Relaxed surfaces of Pd5W4Ni6 (Immm)

Miller indices refer to the conventional cell with roughly a = 2.7 Å, b = 3.8 Å, c = 39.6 Å. A slab's termination, or an adsorbate's site, needn't be the most stable one. Unless it was free, the lattice is the bulk crystal's, which may come from another functional.

A (001) slab (12 Ni, 10 Pd and 8 W atoms), relaxed in r2SCAN:
30
Lattice="2.6863 0 0 0 7.4681 0 0 0 34.5675" pbc="T T F"
Pd 0 0 7.559
Pd 1.343 1.975 8.855
Pd 1.343 5.494 8.856
Pd 0 0.001 10.293
Pd 0 3.734 10.359
W 1.343 1.856 11.665
W 1.343 5.612 11.664
Ni 0 0 12.93
Ni 0 3.734 12.958
Ni 1.343 1.864 14.13
Ni 1.343 5.604 14.131
W 0 0 15.408
W 0 3.734 15.411
Ni 1.343 1.866 16.668
Ni 1.343 5.602 16.67
Ni 0 3.735 17.899
Ni 0 7.467 17.897
W 1.343 1.867 19.157
W 1.343 5.601 19.159
Ni 0 3.737 20.437
Ni 0 7.465 20.437
Ni 1.343 1.867 21.61
Ni 1.343 5.601 21.637
W 0 3.745 22.903
W 0 7.457 22.903
Pd 1.343 1.867 24.208
Pd 1.343 5.601 24.274
Pd 0 0.107 25.712
Pd 0 3.626 25.712
Pd 1.343 5.601 27.008

A (001) slab (6 Ni, 5 Pd and 4 W atoms), relaxed in r2SCAN with the first 8 atoms held:
15
Lattice="2.6863 0 0 0 3.7341 0 0 0 33.082" pbc="T T F"
W 1.343 1.867 11.668
Ni 0 0 12.94
Ni 1.343 1.867 14.132
W 0 0 15.409
Ni 1.343 1.867 16.669
Ni 0 0 17.898
W 1.343 1.867 19.159
Ni 0 0 20.436
Pd 0 0 7.44
Pd 1.343 1.867 8.856
Pd 0 0 10.314
Ni 1.343 1.867 21.618
W 0 0 22.914
Pd 1.343 1.867 24.236
Pd 0 0 25.666
